Relaxed surfaces of Ti2AlSi5Ru8 (P4/mmm)

Miller indices refer to the conventional cell with roughly a = 5.9 Å, c = 5.9 Å. A slab's termination, or an adsorbate's site, needn't be the most stable one. Unless it was free, the lattice is the bulk crystal's, which may come from another functional.

A (101) slab (3 Al, 24 Ru, 15 Si and 6 Ti atoms), relaxed in r2SCAN with the first 24 atoms held:
48
Lattice="5.8943 0 0 0 8.3518 0 0 0 25.169" pbc="T T F"
Al 0 2.168 6.034
Si 2.947 2.011 6.141
Ru 1.428 8.317 6.148
Ru 4.466 8.317 6.148
Ru 1.569 4.239 6.156
Ru 4.326 4.239 6.156
Si 0 6.185 6.172
Si 2.947 6.36 6.153
Ti 2.947 0.022 8.137
Ti 0 4.19 8.12
Si 0 0.009 8.169
Ru 1.48 2.109 8.235
Ru 4.414 2.109 8.235
Si 2.947 4.194 8.186
Ru 1.492 6.279 8.219
Ru 4.402 6.279 8.219
Ru 1.489 0.049 10.284
Ru 4.406 0.049 10.284
Si 0 2.112 10.28
Si 2.947 2.112 10.28
Ru 1.489 4.174 10.276
Ru 4.406 4.174 10.276
Al 0 6.288 10.28
Si 2.947 6.288 10.28
Ru 1.487 2.117 12.337
Ru 4.407 2.117 12.337
Ti 0 0.031 12.352
Si 2.947 0.033 12.368
Si 0 4.207 12.374
Ti 2.947 4.206 12.351
Ru 1.49 6.299 12.391
Ru 4.405 6.299 12.391
Ru 1.5 0.023 14.434
Ru 4.394 0.023 14.434
Al 0 2.129 14.442
Si 2.947 2.119 14.449
Ru 1.482 4.235 14.442
Ru 4.412 4.235 14.442
Si 0 6.295 14.444
Si 2.947 6.303 14.456
Ru 1.46 6.312 16.404
Ru 4.434 6.312 16.404
Ru 1.511 2.132 16.45
Ru 4.383 2.132 16.45
Ti 2.947 0.033 16.622
Si 0 0.085 16.563
Ti 0 4.19 16.604
Si 2.947 4.244 16.615

A (101) slab with C added as an adsorbate (6 Al, 1 C, 48 Ru, 30 Si and 12 Ti atoms), relaxed in r2SCAN with the first 48 atoms held:
97
Lattice="5.8943 8.3518 0 -5.8943 8.3518 0 0 0 25.169" pbc="T T F"
Al 0 2.168 6.034
Al 0 10.52 6.034
Ru -4.466 8.317 6.148
Ru -1.428 8.317 6.148
Ru 1.428 8.317 6.148
Ru 4.466 8.317 6.148
Si -2.947 10.363 6.141
Si 2.947 10.363 6.141
Ru -1.569 4.239 6.156
Ru 1.569 4.239 6.156
Si 0 6.185 6.172
Si -2.947 6.36 6.153
Si 2.947 6.36 6.153
Ru -1.569 12.59 6.156
Ru 1.569 12.59 6.156
Si 0 14.536 6.172
Ti 0 4.19 8.12
Ti -2.947 8.374 8.137
Ti 2.947 8.374 8.137
Ti 0 12.542 8.12
Si 0 0.009 8.169
Ru -1.48 2.109 8.235
Ru 1.48 2.109 8.235
Si -2.947 4.194 8.186
Si 2.947 4.194 8.186
Ru -4.402 6.279 8.219
Ru -1.492 6.279 8.219
Ru 1.492 6.279 8.219
Ru 4.402 6.279 8.219
Si 0 8.361 8.169
Ru -1.48 10.461 8.235
Ru 1.48 10.461 8.235
Si 0 2.112 10.28
Ru -1.489 4.174 10.276
Ru 1.489 4.174 10.276
Si -2.947 6.288 10.28
Al 0 6.288 10.28
Si 2.947 6.288 10.28
Ru -4.406 8.401 10.284
Ru -1.489 8.401 10.284
Ru 1.489 8.401 10.284
Ru 4.406 8.401 10.284
Si -2.947 10.464 10.28
Si 0 10.464 10.28
Si 2.947 10.464 10.28
Ru -1.489 12.526 10.276
Ru 1.489 12.526 10.276
Al 0 14.64 10.28
Ru -1.485 2.12 12.331
Ru 1.484 2.127 12.349
Ti -2.948 4.206 12.335
Ru -1.486 10.474 12.342
Ru 1.489 10.465 12.331
Ti 0.001 0.037 12.352
Si 0.001 4.207 12.394
Ti 2.939 4.204 12.387
Ru -4.402 6.302 12.381
Ru -1.487 6.293 12.384
Ru 1.487 6.286 12.401
Ru 4.408 6.29 12.396
Si -2.947 8.39 12.363
Ti 0 8.377 12.351
Si 2.947 8.378 12.36
Si -0.001 12.557 12.358
Al -0.019 2.126 14.445
Ru -1.52 4.232 14.436
Si -2.955 6.312 14.434
Si -0.02 6.306 14.44
Ru -4.386 8.381 14.432
Ru -1.498 8.369 14.426
Ru 1.509 8.365 14.435
Ru 4.392 8.373 14.426
Al 0.012 10.472 14.424
Si 2.939 10.461 14.422
Ru 1.476 12.588 14.423
Si 0.018 14.655 14.418
Ru 1.438 4.243 14.5
Si 2.956 6.296 14.481
Si -2.933 10.476 14.477
Ru -1.469 12.588 14.473
Ru 1.473 2.141 16.443
Ru -4.416 6.33 16.402
Ru -1.52 6.328 16.407
Ru 1.404 6.299 16.41
Ru 1.529 10.468 16.445
Ru -1.365 14.706 16.41
Ru -1.417 10.435 16.458
Ru 4.319 10.459 16.452
Si 0.026 0.137 16.556
Ti 2.928 8.291 16.621
Si 0.029 8.385 16.555
Ti -2.962 8.46 16.622
Ti 0.157 12.536 16.621
Si 2.888 12.602 16.632
Ti -0.313 4.185 16.711
C 1.659 4.229 16.779
Si -2.437 12.587 16.781

A (101) slab with C added as an adsorbate (6 Al, 1 C, 48 Ru, 30 Si and 12 Ti atoms), relaxed in r2SCAN with the first 48 atoms held:
97
Lattice="5.8943 8.3518 0 -5.8943 8.3518 0 0 0 25.169" pbc="T T F"
Al 0 2.168 6.034
Al 0 10.52 6.034
Ru -4.466 8.317 6.148
Ru -1.428 8.317 6.148
Ru 1.428 8.317 6.148
Ru 4.466 8.317 6.148
Si -2.947 10.363 6.141
Si 2.947 10.363 6.141
Ru -1.569 4.239 6.156
Ru 1.569 4.239 6.156
Si 0 6.185 6.172
Si -2.947 6.36 6.153
Si 2.947 6.36 6.153
Ru -1.569 12.59 6.156
Ru 1.569 12.59 6.156
Si 0 14.536 6.172
Ti 0 4.19 8.12
Ti -2.947 8.374 8.137
Ti 2.947 8.374 8.137
Ti 0 12.542 8.12
Si 0 0.009 8.169
Ru -1.48 2.109 8.235
Ru 1.48 2.109 8.235
Si -2.947 4.194 8.186
Si 2.947 4.194 8.186
Ru -4.402 6.279 8.219
Ru -1.492 6.279 8.219
Ru 1.492 6.279 8.219
Ru 4.402 6.279 8.219
Si 0 8.361 8.169
Ru -1.48 10.461 8.235
Ru 1.48 10.461 8.235
Si 0 2.112 10.28
Ru -1.489 4.174 10.276
Ru 1.489 4.174 10.276
Si -2.947 6.288 10.28
Al 0 6.288 10.28
Si 2.947 6.288 10.28
Ru -4.406 8.401 10.284
Ru -1.489 8.401 10.284
Ru 1.489 8.401 10.284
Ru 4.406 8.401 10.284
Si -2.947 10.464 10.28
Si 0 10.464 10.28
Si 2.947 10.464 10.28
Ru -1.489 12.526 10.276
Ru 1.489 12.526 10.276
Al 0 14.64 10.28
Ru -1.486 2.121 12.343
Ru 1.487 2.121 12.343
Ti -2.946 4.209 12.35
Ti 2.946 4.209 12.35
Ti 0 8.377 12.343
Ru -1.484 10.466 12.324
Ru 1.485 10.466 12.325
Ti 0 0.043 12.359
Si 0 4.196 12.374
Ru -4.402 6.316 12.404
Ru -1.483 6.283 12.403
Ru 1.483 6.283 12.403
Ru 4.402 6.316 12.404
Si -2.944 8.383 12.361
Si 2.945 8.384 12.361
Si 0 12.561 12.361
Si -2.943 6.299 14.447
Si 0 6.293 14.449
Si 2.944 6.299 14.447
Ru -1.498 8.368 14.428
Ru 1.499 8.368 14.428
Si -2.902 10.469 14.395
Al 0 10.475 14.429
Si 2.903 10.469 14.396
Ru -1.475 12.582 14.428
Ru 1.476 12.581 14.428
Si 0 14.64 14.441
Al 0 2.132 14.46
Ru -1.488 4.2 14.48
Ru 1.489 4.2 14.48
Ru -4.384 8.415 14.466
Ru 4.384 8.415 14.467
Ru -4.412 6.296 16.389
Ru -1.469 6.329 16.408
Ru 1.47 6.33 16.408
Ru 4.413 6.296 16.389
Ru -1.535 10.473 16.431
Ru 1.536 10.473 16.431
Si 0.001 8.445 16.548
Si 0.001 16.622 16.502
Ru -1.442 2.101 16.595
Ru 1.443 2.1 16.595
Si -2.956 4.225 16.565
Si 2.958 4.225 16.565
Ti -2.935 8.384 16.649
Ti 2.937 8.385 16.648
Ti 0.001 12.538 16.584
Ti 0.002 4.356 16.668
C 0.001 2.424 17.722

A (101) slab (6 Al, 48 Ru, 30 Si and 12 Ti atoms), relaxed in r2SCAN with the first 48 atoms held:
96
Lattice="5.8943 8.3518 0 -5.8943 8.3518 0 0 0 25.169" pbc="T T F"
Al 0 2.168 6.034
Al 0 10.52 6.034
Ru -4.466 8.317 6.148
Ru -1.428 8.317 6.148
Ru 1.428 8.317 6.148
Ru 4.466 8.317 6.148
Si -2.947 10.363 6.141
Si 2.947 10.363 6.141
Ru -1.569 4.239 6.156
Ru 1.569 4.239 6.156
Si 0 6.185 6.172
Si -2.947 6.36 6.153
Si 2.947 6.36 6.153
Ru -1.569 12.59 6.156
Ru 1.569 12.59 6.156
Si 0 14.536 6.172
Ti 0 4.19 8.12
Ti -2.947 8.374 8.137
Ti 2.947 8.374 8.137
Ti 0 12.542 8.12
Si 0 0.009 8.169
Ru -1.48 2.109 8.235
Ru 1.48 2.109 8.235
Si -2.947 4.194 8.186
Si 2.947 4.194 8.186
Ru -4.402 6.279 8.219
Ru -1.492 6.279 8.219
Ru 1.492 6.279 8.219
Ru 4.402 6.279 8.219
Si 0 8.361 8.169
Ru -1.48 10.461 8.235
Ru 1.48 10.461 8.235
Si 0 2.112 10.28
Ru -1.489 4.174 10.276
Ru 1.489 4.174 10.276
Si -2.947 6.288 10.28
Al 0 6.288 10.28
Si 2.947 6.288 10.28
Ru -4.406 8.401 10.284
Ru -1.489 8.401 10.284
Ru 1.489 8.401 10.284
Ru 4.406 8.401 10.284
Si -2.947 10.464 10.28
Si 0 10.464 10.28
Si 2.947 10.464 10.28
Ru -1.489 12.526 10.276
Ru 1.489 12.526 10.276
Al 0 14.64 10.28
Ru -1.487 2.117 12.337
Ru 1.487 2.116 12.338
Ru -1.487 10.468 12.337
Ru 1.487 10.468 12.338
Ti 0 0.031 12.352
Ti -2.947 4.206 12.351
Si -0.001 4.207 12.374
Ti 2.947 4.206 12.351
Ru -4.404 6.3 12.391
Ru -1.489 6.299 12.391
Ru 1.49 6.299 12.391
Ru 4.405 6.299 12.391
Si -2.948 8.385 12.368
Ti 0 8.383 12.351
Si 2.947 8.385 12.368
Si 0 12.559 12.374
Al -0.001 2.128 14.442
Ru -1.483 4.235 14.443
Ru 1.48 4.236 14.442
Si 0 6.296 14.444
Ru -4.395 8.375 14.435
Ru -1.502 8.375 14.433
Ru 1.499 8.375 14.434
Ru 4.392 8.376 14.433
Si -2.948 10.472 14.449
Al 0 10.48 14.442
Si 2.947 10.472 14.449
Ru -1.483 12.587 14.443
Ru 1.48 12.587 14.442
Si 0 14.649 14.445
Si -2.948 6.302 14.457
Si 2.947 6.303 14.457
Ru -4.435 6.312 16.407
Ru -1.46 6.313 16.406
Ru 1.459 6.312 16.407
Ru 4.434 6.313 16.406
Ru -4.384 10.485 16.453
Ru -1.512 10.485 16.451
Ru 1.51 10.486 16.452
Ru 4.382 10.485 16.452
Si -0.001 0.086 16.56
Si -2.947 4.246 16.612
Ti -0.001 4.19 16.6
Si 2.946 4.246 16.611
Ti -2.948 8.387 16.617
Si -0.001 8.438 16.56
Ti 2.946 8.384 16.617
Ti 0.001 12.543 16.599

A (101) slab with O added as an adsorbate (6 Al, 1 O, 48 Ru, 30 Si and 12 Ti atoms), relaxed in r2SCAN with the first 48 atoms held:
97
Lattice="5.8943 8.3518 0 -5.8943 8.3518 0 0 0 25.169" pbc="T T F"
Al 0 2.168 6.034
Al 0 10.52 6.034
Ru -4.466 8.317 6.148
Ru -1.428 8.317 6.148
Ru 1.428 8.317 6.148
Ru 4.466 8.317 6.148
Si -2.947 10.363 6.141
Si 2.947 10.363 6.141
Ru -1.569 4.239 6.156
Ru 1.569 4.239 6.156
Si 0 6.185 6.172
Si -2.947 6.36 6.153
Si 2.947 6.36 6.153
Ru -1.569 12.59 6.156
Ru 1.569 12.59 6.156
Si 0 14.536 6.172
Ti 0 4.19 8.12
Ti -2.947 8.374 8.137
Ti 2.947 8.374 8.137
Ti 0 12.542 8.12
Si 0 0.009 8.169
Ru -1.48 2.109 8.235
Ru 1.48 2.109 8.235
Si -2.947 4.194 8.186
Si 2.947 4.194 8.186
Ru -4.402 6.279 8.219
Ru -1.492 6.279 8.219
Ru 1.492 6.279 8.219
Ru 4.402 6.279 8.219
Si 0 8.361 8.169
Ru -1.48 10.461 8.235
Ru 1.48 10.461 8.235
Si 0 2.112 10.28
Ru -1.489 4.174 10.276
Ru 1.489 4.174 10.276
Si -2.947 6.288 10.28
Al 0 6.288 10.28
Si 2.947 6.288 10.28
Ru -4.406 8.401 10.284
Ru -1.489 8.401 10.284
Ru 1.489 8.401 10.284
Ru 4.406 8.401 10.284
Si -2.947 10.464 10.28
Si 0 10.464 10.28
Si 2.947 10.464 10.28
Ru -1.489 12.526 10.276
Ru 1.489 12.526 10.276
Al 0 14.64 10.28
Ru -1.484 2.116 12.334
Ru 1.49 2.11 12.341
Ru -1.49 10.462 12.341
Ru 1.484 10.468 12.334
Ti 0.003 0.028 12.357
Ti -2.947 4.202 12.352
Si -0.001 4.204 12.368
Ti 2.947 4.201 12.35
Ru -4.401 6.3 12.395
Ru -1.493 6.3 12.395
Ru 1.489 6.295 12.391
Ru 4.406 6.295 12.391
Si -2.947 8.383 12.368
Ti -0.003 8.379 12.357
Si 2.947 8.384 12.354
Si 0.001 12.556 12.368
Ru -1.482 4.226 14.439
Ru 1.475 4.226 14.443
Si -0.005 6.287 14.435
Si 2.947 6.307 14.446
Ru 1.503 8.381 14.426
Ru 4.391 8.381 14.426
Si -2.947 10.478 14.436
Si 2.947 10.469 14.437
Ru -1.475 12.578 14.443
Ru 1.482 12.578 14.439
Si 0.005 14.639 14.435
Al 0.011 2.12 14.453
Si -2.947 6.288 14.471
Ru -4.388 8.367 14.453
Ru -1.507 8.367 14.453
Al -0.011 10.472 14.453
Ru -1.439 6.273 16.418
Ru 1.442 6.325 16.394
Ru 4.452 6.325 16.394
Ru 1.511 10.478 16.445
Ru 4.383 10.478 16.445
Ru 1.439 14.625 16.418
Si -0.014 0.097 16.517
Si 0.014 8.449 16.517
Ru -4.306 10.542 16.491
Ru -1.588 10.542 16.491
Ti 0.039 4.146 16.609
Si -2.947 4.237 16.585
Si 2.947 4.373 16.556
Ti 2.947 8.384 16.612
Ti -0.039 12.498 16.609
Ti -2.947 8.265 16.708
O -2.947 9.668 17.859

A (101) slab with O added as an adsorbate (6 Al, 1 O, 48 Ru, 30 Si and 12 Ti atoms), relaxed in r2SCAN with the first 48 atoms held:
97
Lattice="5.8943 8.3518 0 -5.8943 8.3518 0 0 0 25.169" pbc="T T F"
Al 0 2.168 6.034
Al 0 10.52 6.034
Ru -4.466 8.317 6.148
Ru -1.428 8.317 6.148
Ru 1.428 8.317 6.148
Ru 4.466 8.317 6.148
Si -2.947 10.363 6.141
Si 2.947 10.363 6.141
Ru -1.569 4.239 6.156
Ru 1.569 4.239 6.156
Si 0 6.185 6.172
Si -2.947 6.36 6.153
Si 2.947 6.36 6.153
Ru -1.569 12.59 6.156
Ru 1.569 12.59 6.156
Si 0 14.536 6.172
Ti 0 4.19 8.12
Ti -2.947 8.374 8.137
Ti 2.947 8.374 8.137
Ti 0 12.542 8.12
Si 0 0.009 8.169
Ru -1.48 2.109 8.235
Ru 1.48 2.109 8.235
Si -2.947 4.194 8.186
Si 2.947 4.194 8.186
Ru -4.402 6.279 8.219
Ru -1.492 6.279 8.219
Ru 1.492 6.279 8.219
Ru 4.402 6.279 8.219
Si 0 8.361 8.169
Ru -1.48 10.461 8.235
Ru 1.48 10.461 8.235
Si 0 2.112 10.28
Ru -1.489 4.174 10.276
Ru 1.489 4.174 10.276
Si -2.947 6.288 10.28
Al 0 6.288 10.28
Si 2.947 6.288 10.28
Ru -4.406 8.401 10.284
Ru -1.489 8.401 10.284
Ru 1.489 8.401 10.284
Ru 4.406 8.401 10.284
Si -2.947 10.464 10.28
Si 0 10.464 10.28
Si 2.947 10.464 10.28
Ru -1.489 12.526 10.276
Ru 1.489 12.526 10.276
Al 0 14.64 10.28
Ru -1.485 2.116 12.338
Ru 1.484 2.122 12.341
Ru -1.487 10.469 12.339
Ru 1.49 10.465 12.335
Ti -0.001 0.032 12.353
Ti -2.946 4.205 12.352
Si -0.003 4.206 12.371
Ti 2.945 4.205 12.363
Ru -4.403 6.301 12.388
Ru -1.488 6.301 12.388
Ru 1.485 6.291 12.397
Ru 4.403 6.3 12.389
Si -2.948 8.386 12.366
Ti 0 8.381 12.352
Si 2.946 8.384 12.367
Si 0.005 12.558 12.367
Al -0.001 2.134 14.448
Ru -1.469 4.237 14.427
Si -0.007 6.286 14.445
Ru -4.392 8.375 14.436
Ru -1.5 8.374 14.433
Ru 1.501 8.371 14.436
Ru 4.393 8.374 14.436
Al 0.012 10.479 14.437
Si 2.951 10.472 14.446
Ru -1.453 12.591 14.428
Ru 1.495 12.587 14.44
Si 0.013 14.647 14.436
Ru 1.501 4.235 14.482
Si -2.938 6.299 14.456
Si 2.954 6.301 14.455
Si -2.944 10.469 14.45
Ru -4.427 6.313 16.407
Ru -1.458 6.317 16.411
Ru 4.439 6.304 16.406
Ru 1.45 6.364 16.398
Ru -1.505 10.502 16.439
Si 0.005 0.073 16.543
Si 0.003 8.458 16.55
Ru -4.397 10.439 16.452
Ru 1.518 10.487 16.454
Ru 4.376 10.485 16.451
Si -2.943 4.25 16.602
Si 2.984 4.252 16.617
Ti -2.973 8.414 16.606
Ti 2.924 8.353 16.614
Ti 0.012 12.544 16.587
Ti -0.078 4.187 16.709
O 1.602 4.123 17.669

A (110) slab (3 Al, 24 Ru, 15 Si and 6 Ti atoms), relaxed in r2SCAN with the first 24 atoms held:
48
Lattice="5.9169 0 0 0 8.3358 0 0 0 25.1412" pbc="T T F"
Ru 1.504 0 6.12
Ru 4.412 0 6.12
Si 0 2.023 6.143
Si 0 6.313 6.143
Si 2.958 2.121 6.206
Ru 1.415 4.168 6.164
Ru 4.501 4.168 6.164
Si 2.958 6.215 6.206
Ti 0 0 8.135
Ti 2.958 4.168 8.148
Al 2.958 0 8.192
Ru 1.458 2.104 8.237
Ru 4.459 2.104 8.237
Si 0 4.168 8.187
Ru 1.458 6.231 8.237
Ru 4.459 6.231 8.237
Ru 1.458 0 10.311
Ru 4.458 0 10.311
Si 0 2.084 10.289
Si 2.958 2.084 10.289
Ru 1.458 4.168 10.268
Ru 4.458 4.168 10.268
Si 0 6.252 10.289
Si 2.958 6.252 10.289
Si 0 0 12.397
Ti 2.958 0 12.366
Ru 1.459 2.06 12.364
Ru 4.457 2.06 12.364
Ti 0 4.168 12.365
Al 2.958 4.168 12.373
Ru 1.459 6.276 12.364
Ru 4.457 6.276 12.364
Ru 1.463 0 14.436
Ru 4.454 0 14.436
Si 0 2.075 14.436
Ru 1.469 4.168 14.448
Ru 4.448 4.168 14.448
Si 0 6.261 14.436
Si 2.958 2.098 14.458
Si 2.958 6.238 14.458
Ru 1.449 2.12 16.405
Ru 4.468 2.12 16.405
Ru 1.449 6.216 16.405
Ru 4.468 6.216 16.405
Ti 0 0 16.593
Si 0 4.168 16.615
Ti 2.958 4.168 16.613
Al 2.958 0 16.719

A (110) slab with C added as an adsorbate (6 Al, 1 C, 48 Ru, 30 Si and 12 Ti atoms), relaxed in r2SCAN with the first 48 atoms held:
97
Lattice="5.9169 8.3358 0 -5.9169 8.3358 0 0 0 25.1412" pbc="T T F"
Si 0 2.023 6.143
Si 0 6.313 6.143
Ru -4.412 8.336 6.12
Ru -1.504 8.336 6.12
Ru 1.504 8.336 6.12
Ru 4.412 8.336 6.12
Si 0 10.359 6.143
Si 0 14.649 6.143
Ru -1.415 4.168 6.164
Ru 1.415 4.168 6.164
Si -2.958 6.215 6.206
Si 2.958 6.215 6.206
Si -2.958 10.457 6.206
Si 2.958 10.457 6.206
Ru -1.415 12.504 6.164
Ru 1.415 12.504 6.164
Ti 0 0 8.135
Ti -2.958 4.168 8.148
Ti 2.958 4.168 8.148
Ti 0 8.336 8.135
Ru -1.458 2.104 8.237
Ru 1.458 2.104 8.237
Si 0 4.168 8.187
Ru -1.458 6.231 8.237
Ru 1.458 6.231 8.237
Al -2.958 8.336 8.192
Al 2.958 8.336 8.192
Ru -1.458 10.44 8.237
Ru 1.458 10.44 8.237
Si 0 12.504 8.187
Ru -1.458 14.567 8.237
Ru 1.458 14.567 8.237
Si 0 2.084 10.289
Ru -1.458 4.168 10.268
Ru 1.458 4.168 10.268
Si -2.958 6.252 10.289
Si 0 6.252 10.289
Si 2.958 6.252 10.289
Ru -4.458 8.336 10.311
Ru -1.458 8.336 10.311
Ru 1.458 8.336 10.311
Ru 4.458 8.336 10.311
Si -2.958 10.42 10.289
Si 0 10.42 10.289
Si 2.958 10.42 10.289
Ru -1.458 12.504 10.268
Ru 1.458 12.504 10.268
Si 0 14.588 10.289
Ru -1.463 2.072 12.38
Al -2.958 4.173 12.378
Ti -0.001 4.164 12.361
Ru -1.457 6.273 12.355
Ru 1.466 6.273 12.352
Ru 4.451 6.273 12.352
Ti -2.958 8.332 12.367
Si -0.001 8.332 12.397
Ti 2.958 8.34 12.352
Ru -4.461 10.381 12.384
Ru -1.456 10.381 12.384
Ru 1.463 10.408 12.38
Al -2.958 12.493 12.366
Ti 0.001 12.5 12.361
Ru 1.457 14.609 12.355
Si 0.001 16.668 12.397
Si -0.001 2.078 14.435
Ru 1.471 4.166 14.44
Si -2.958 6.239 14.41
Si 2.958 6.238 14.449
Si 0.046 6.258 14.386
Ru 1.467 8.337 14.428
Ru 4.45 8.337 14.428
Si 0.001 10.413 14.435
Ru -1.471 12.502 14.44
Si -0.046 14.594 14.386
Ru -1.473 4.221 14.487
Ru -4.452 8.283 14.472
Ru -1.465 8.283 14.472
Si -2.958 10.429 14.467
Si 2.958 10.432 14.458
Ru 1.473 12.556 14.487
Ru -1.458 2.11 16.396
Ru 1.434 2.113 16.401
Ru 1.431 6.219 16.396
Ru -1.434 10.449 16.401
Ru 1.458 10.445 16.396
Ru -1.431 14.555 16.396
Ru -1.467 6.227 16.518
Ru 1.467 14.562 16.518
Si -0.01 4.159 16.584
Ti 2.958 4.176 16.59
Ti 0.028 8.357 16.59
Ti 5.889 8.357 16.59
Si 0.01 12.494 16.584
Al 2.958 8.319 16.716
Ti 2.958 12.419 16.697
Al -2.958 8.425 16.774
C -2.958 6.319 17.628

A (110) slab with C added as an adsorbate (6 Al, 1 C, 48 Ru, 30 Si and 12 Ti atoms), relaxed in r2SCAN with the first 48 atoms held:
97
Lattice="5.9169 8.3358 0 -5.9169 8.3358 0 0 0 25.1412" pbc="T T F"
Si 0 2.023 6.143
Si 0 6.313 6.143
Ru -4.412 8.336 6.12
Ru -1.504 8.336 6.12
Ru 1.504 8.336 6.12
Ru 4.412 8.336 6.12
Si 0 10.359 6.143
Si 0 14.649 6.143
Ru -1.415 4.168 6.164
Ru 1.415 4.168 6.164
Si -2.958 6.215 6.206
Si 2.958 6.215 6.206
Si -2.958 10.457 6.206
Si 2.958 10.457 6.206
Ru -1.415 12.504 6.164
Ru 1.415 12.504 6.164
Ti 0 0 8.135
Ti -2.958 4.168 8.148
Ti 2.958 4.168 8.148
Ti 0 8.336 8.135
Ru -1.458 2.104 8.237
Ru 1.458 2.104 8.237
Si 0 4.168 8.187
Ru -1.458 6.231 8.237
Ru 1.458 6.231 8.237
Al -2.958 8.336 8.192
Al 2.958 8.336 8.192
Ru -1.458 10.44 8.237
Ru 1.458 10.44 8.237
Si 0 12.504 8.187
Ru -1.458 14.567 8.237
Ru 1.458 14.567 8.237
Si 0 2.084 10.289
Ru -1.458 4.168 10.268
Ru 1.458 4.168 10.268
Si -2.958 6.252 10.289
Si 0 6.252 10.289
Si 2.958 6.252 10.289
Ru -4.458 8.336 10.311
Ru -1.458 8.336 10.311
Ru 1.458 8.336 10.311
Ru 4.458 8.336 10.311
Si -2.958 10.42 10.289
Si 0 10.42 10.289
Si 2.958 10.42 10.289
Ru -1.458 12.504 10.268
Ru 1.458 12.504 10.268
Si 0 14.588 10.289
Ti 0 12.504 12.35
Si 0.001 0.006 12.39
Ru -1.462 2.071 12.375
Ru 1.46 2.066 12.37
Al -2.96 4.168 12.388
Ti -0.009 4.168 12.399
Al 2.955 4.168 12.363
Ru -1.462 6.265 12.375
Ru 1.461 6.27 12.369
Ti -2.957 8.33 12.365
Si 0.001 8.331 12.39
Ti 2.96 8.342 12.365
Ru -1.46 10.396 12.357
Ru 1.46 10.401 12.357
Ru -1.46 14.611 12.357
Ru 1.46 14.607 12.357
Si 2.979 6.25 14.427
Ru -4.45 8.33 14.424
Ru -1.448 8.33 14.433
Ru 1.467 8.343 14.424
Ru 4.469 8.342 14.433
Si -2.938 10.422 14.427
Si -0.006 10.408 14.414
Ru -1.473 12.504 14.434
Ru 1.434 12.504 14.446
Si -0.006 14.6 14.414
Si 0.01 2.082 14.463
Ru -1.518 4.169 14.499
Ru 1.484 4.169 14.476
Si -2.966 6.251 14.457
Si 0.011 6.255 14.463
Si 2.95 10.421 14.457
Ru -1.478 2.132 16.403
Ru -1.479 6.205 16.404
Ru 1.558 6.267 16.405
Ru -4.36 10.406 16.405
Ru -1.429 10.436 16.402
Ru 1.399 10.428 16.406
Ru -1.43 14.572 16.402
Ru 1.4 14.581 16.405
Ti -0.005 0.083 16.589
Ti -0.005 8.252 16.59
Ti -2.807 12.503 16.633
Si -0.055 12.505 16.626
Al -2.926 8.286 16.724
Al 2.991 8.388 16.724
Ti 2.638 12.504 16.734
C -1.303 4.168 16.819
Si 0.496 4.169 16.766

A (110) slab with O added as an adsorbate (6 Al, 1 O, 48 Ru, 30 Si and 12 Ti atoms), relaxed in r2SCAN with the first 48 atoms held:
97
Lattice="5.9169 8.3358 0 -5.9169 8.3358 0 0 0 25.1412" pbc="T T F"
Si 0 2.023 6.143
Si 0 6.313 6.143
Ru -4.412 8.336 6.12
Ru -1.504 8.336 6.12
Ru 1.504 8.336 6.12
Ru 4.412 8.336 6.12
Si 0 10.359 6.143
Si 0 14.649 6.143
Ru -1.415 4.168 6.164
Ru 1.415 4.168 6.164
Si -2.958 6.215 6.206
Si 2.958 6.215 6.206
Si -2.958 10.457 6.206
Si 2.958 10.457 6.206
Ru -1.415 12.504 6.164
Ru 1.415 12.504 6.164
Ti 0 0 8.135
Ti -2.958 4.168 8.148
Ti 2.958 4.168 8.148
Ti 0 8.336 8.135
Ru -1.458 2.104 8.237
Ru 1.458 2.104 8.237
Si 0 4.168 8.187
Ru -1.458 6.231 8.237
Ru 1.458 6.231 8.237
Al -2.958 8.336 8.192
Al 2.958 8.336 8.192
Ru -1.458 10.44 8.237
Ru 1.458 10.44 8.237
Si 0 12.504 8.187
Ru -1.458 14.567 8.237
Ru 1.458 14.567 8.237
Si 0 2.084 10.289
Ru -1.458 4.168 10.268
Ru 1.458 4.168 10.268
Si -2.958 6.252 10.289
Si 0 6.252 10.289
Si 2.958 6.252 10.289
Ru -4.458 8.336 10.311
Ru -1.458 8.336 10.311
Ru 1.458 8.336 10.311
Ru 4.458 8.336 10.311
Si -2.958 10.42 10.289
Si 0 10.42 10.289
Si 2.958 10.42 10.289
Ru -1.458 12.504 10.268
Ru 1.458 12.504 10.268
Si 0 14.588 10.289
Ru -1.458 2.063 12.361
Ru 1.458 2.058 12.366
Al -2.96 4.17 12.374
Ti -0.001 4.165 12.366
Al 2.957 4.166 12.374
Ru -1.458 6.277 12.367
Ru 1.461 6.271 12.366
Ti -2.962 8.336 12.377
Si -0.001 8.336 12.394
Ti 2.958 8.336 12.365
Si 5.914 8.336 12.391
Ru -1.458 10.394 12.367
Ru 1.461 10.401 12.366
Ti -0.001 12.506 12.366
Ru -1.458 14.609 12.361
Ru 1.458 14.613 12.366
Si -0.003 2.071 14.446
Ru -1.47 4.169 14.446
Si 0.016 6.258 14.431
Ru -4.466 8.336 14.44
Ru -1.461 8.336 14.44
Ru 1.461 8.336 14.43
Ru 4.446 8.336 14.414
Si 0.016 10.414 14.431
Ru -1.47 12.503 14.446
Si -0.003 14.601 14.446
Ru 1.468 4.157 14.461
Si -2.95 6.243 14.46
Si 2.969 6.239 14.456
Si -2.95 10.428 14.46
Si 2.969 10.432 14.456
Ru 1.468 12.515 14.461
Ru -1.449 2.129 16.408
Ru 1.472 2.127 16.408
Ru -1.424 6.217 16.401
Ru 1.473 6.217 16.408
Ru -1.424 10.454 16.401
Ru 1.473 10.455 16.408
Ru -1.449 14.543 16.408
Ru 1.472 14.544 16.408
Ti -2.974 4.202 16.606
Si 0.02 4.169 16.591
Ti 0.024 8.336 16.583
Ti -2.974 12.469 16.606
Si 0.02 12.502 16.591
Al -2.887 8.336 16.749
Al 2.965 8.336 16.699
Ti 5.843 8.336 16.682
O -4.427 8.336 17.7
